Relaxed surfaces of CoRh2S4 (Fd-3m)

Miller indices refer to the conventional cell with roughly a = 9.8 Å. A slab's termination, or an adsorbate's site, needn't be the most stable one. Unless it was free, the lattice is the bulk crystal's, which may come from another functional.

A (100) slab (12 Co, 24 Rh and 48 S atoms), relaxed in r2SCAN+rVV10:
84
Lattice="6.9147 0 0 0 13.8293 0 0 0 29.1732" pbc="T T F"
S 0 3.593 6.988
S 0 6.797 7.007
S 3.457 3.617 7.311
Rh 1.708 5.193 7.313
Rh 5.207 5.193 7.313
S 3.457 6.77 7.316
Co 0 2.228 8.664
Co 0 8.197 8.652
S 1.849 5.188 9.551
S 5.065 5.188 9.551
Rh 3.457 3.503 9.693
Rh 3.457 6.874 9.697
S 1.87 12.101 9.704
S 5.045 12.101 9.704
S 1.865 1.732 9.773
S 5.05 1.732 9.773
S 1.863 8.644 9.784
S 5.051 8.644 9.784
Rh 3.457 10.43 9.802
Rh 3.457 13.772 9.798
Co 0 5.184 10.89
Co 0 12.102 10.934
S 3.457 0.126 12.048
Rh 1.744 1.715 12.142
Rh 5.171 1.715 12.142
S 3.457 3.352 12.066
S 3.457 7.017 12.072
Rh 1.746 8.657 12.143
Rh 5.169 8.657 12.143
S 3.457 10.25 12.057
S 0 0.119 12.242
S 0 3.336 12.214
S 0 7.037 12.197
S 0 10.251 12.227
Co 3.457 5.182 13.38
Co 3.457 12.105 13.365
S 1.609 1.728 14.502
S 5.306 1.728 14.502
S 1.611 8.647 14.514
S 5.304 8.647 14.514
Rh 0 0.008 14.595
Rh 0 3.459 14.586
Rh 0 6.91 14.578
Rh 0 10.373 14.585
S 1.609 5.19 14.672
S 5.306 5.19 14.672
S 1.611 12.1 14.656
S 5.304 12.1 14.656
Co 3.457 1.734 15.795
Co 3.457 8.642 15.806
S 0 6.799 16.932
S 0 10.495 16.943
S 0 3.58 16.959
Rh 1.745 5.202 17.031
Rh 5.17 5.202 17.031
Rh 1.745 12.088 17.03
Rh 5.17 12.088 17.03
S 0 13.708 16.976
S 3.457 3.566 17.107
S 3.457 6.792 17.122
S 3.457 10.496 17.115
S 3.457 13.728 17.105
Co 0 8.646 18.237
Co 0 1.732 18.282
S 1.867 5.184 19.402
S 5.048 5.184 19.402
Rh 3.457 6.977 19.373
Rh 3.457 10.319 19.371
S 1.857 12.1 19.387
S 5.057 12.1 19.387
Rh 3.457 0.039 19.48
Rh 3.457 3.413 19.479
S 1.87 8.648 19.467
S 5.045 8.648 19.467
S 1.85 1.725 19.62
S 5.065 1.725 19.62
Co 0 4.658 20.493
Co 0 12.484 20.55
S 3.457 0.147 21.861
Rh 1.707 1.725 21.858
Rh 5.207 1.725 21.858
S 3.457 3.299 21.862
S 0 0.116 22.137
S 0 3.322 22.192

A (311) slab (16 Co, 32 Rh and 64 S atoms), relaxed in r2SCAN+rVV10:
112
Lattice="11.9766 0 0 3.9922 13.2406 0 0 0 26.1337" pbc="T T F"
Rh 6.912 6.944 7.6
S 3.257 8.046 7.828
S 1.233 1.433 7.892
S 10.069 11.382 7.937
S 7.04 1.477 7.963
S 2.15 4.774 8.026
S 7.928 4.961 7.979
S 8.849 8.038 7.971
S 4.139 11.383 8.024
Rh 4.012 6.043 8.744
Rh 9.83 6.07 8.681
Rh 4.993 9.296 8.744
Rh 11.709 12.712 8.678
Rh 3 2.678 8.755
Co 13.345 8.63 8.789
Rh 6.008 12.66 8.753
Co 11.332 1.984 8.864
Co 6.983 3.299 9.041
Co 8.984 9.943 9.052
S 3.941 0.616 9.279
S 9.861 0.439 9.406
S 4.883 3.948 9.428
S 10.982 4.09 9.412
S 11.892 7.083 9.407
S 6.873 10.563 9.428
S 12.974 10.72 9.403
S 5.86 7.262 9.451
Rh 13.013 5.103 10.129
Rh 14.997 11.729 10.123
S 2.084 3.11 10.765
S 3.001 6.187 10.791
S 9.125 6.277 10.837
S 4.066 9.737 10.789
S 5.005 12.81 10.763
S 11.087 12.903 10.853
S 8.057 2.993 10.971
S 10.05 9.6 10.976
Co 4.94 0.314 11.227
Co 7.004 6.917 11.337
Rh 8.959 0.888 11.563
Rh 3.978 4.207 11.609
Rh 9.98 4.226 11.565
Rh 10.974 7.512 11.565
Rh 5.975 10.848 11.608
Rh 11.968 10.852 11.563
Co 1.01 1.5 11.946
Co 2.998 8.126 11.949
S 11.924 5.432 12.222
S 13.907 12.055 12.213
S 10.856 2.135 12.301
S 12.853 8.77 12.303
S 4.987 2.224 12.427
S 5.916 5.3 12.435
S 6.991 8.865 12.433
S 7.916 11.938 12.425
Rh 6.984 3.301 13.063
Rh 8.985 9.938 13.065
S 8.054 1.301 13.703
S 8.979 4.373 13.695
S 10.054 7.939 13.694
S 10.983 11.015 13.701
S 3.117 4.469 13.826
S 5.113 11.104 13.827
S 2.062 1.184 13.915
S 4.045 7.806 13.907
Co 12.972 5.113 14.18
Co 14.959 11.739 14.181
Rh 9.994 2.392 14.52
Rh 11.992 9.033 14.52
Rh 4.002 2.386 14.565
Rh 4.996 5.727 14.564
Rh 5.989 9.013 14.563
Rh 7.009 12.351 14.564
Co 8.966 6.322 14.791
Co 11.029 12.925 14.901
S 5.921 3.638 15.153
S 7.912 10.246 15.155
S 4.882 0.335 15.276
S 11.903 3.502 15.339
S 6.844 6.962 15.291
S 12.969 7.052 15.338
S 10.964 0.43 15.365
S 13.886 10.129 15.363
Rh 0.972 1.51 16.005
Rh 2.957 8.136 16
S 2.996 2.519 16.725
S 9.096 2.676 16.7
S 10.11 5.977 16.678
S 4.077 6.156 16.721
S 4.988 9.151 16.717
S 11.087 9.292 16.701
S 6.108 12.801 16.722
S 12.028 12.623 16.848
Co 6.986 3.295 17.078
Co 8.987 9.942 17.084
Co 2.624 4.608 17.338
Co 4.645 11.253 17.28
Rh 9.962 0.579 17.375
Rh 10.976 3.942 17.385
Rh 6.139 7.171 17.447
Rh 11.957 7.196 17.384
Rh 12.971 10.562 17.373
Rh 4.26 0.526 17.45
S 11.831 1.855 18.104
S 8.042 8.279 18.148
S 13.82 8.465 18.103
S 5.904 1.852 18.189
S 7.12 5.201 18.155
S 8.919 11.759 18.171
S 14.738 11.807 18.237
S 12.712 5.193 18.3
Rh 9.056 6.297 18.528
